Relaxed surfaces of BTi2NAu2 (P-3m1)

Miller indices refer to the conventional cell with roughly a = 3.0 Å, c = 19.4 Å. A slab's termination, or an adsorbate's site, needn't be the most stable one. Unless it was free, the lattice is the bulk crystal's, which may come from another functional.

A (0001) slab (4 Au, 2 B, 2 N and 4 Ti atoms), relaxed in r2SCAN:
12
Lattice="3.0296 0 0 -1.5148 2.6237 0 0 0 31.4746" pbc="T T F"
Au 1.515 0.875 7.373
Au 0 0 9.686
Ti 0 1.749 11.808
N 1.515 0.875 12.841
Ti 0 0 14.121
B 0 1.749 15.724
B 1.515 0.875 15.751
Ti 0 0 17.354
N 0 1.749 18.633
Ti 1.515 0.875 19.666
Au 0 0 21.788
Au 0 1.749 24.102
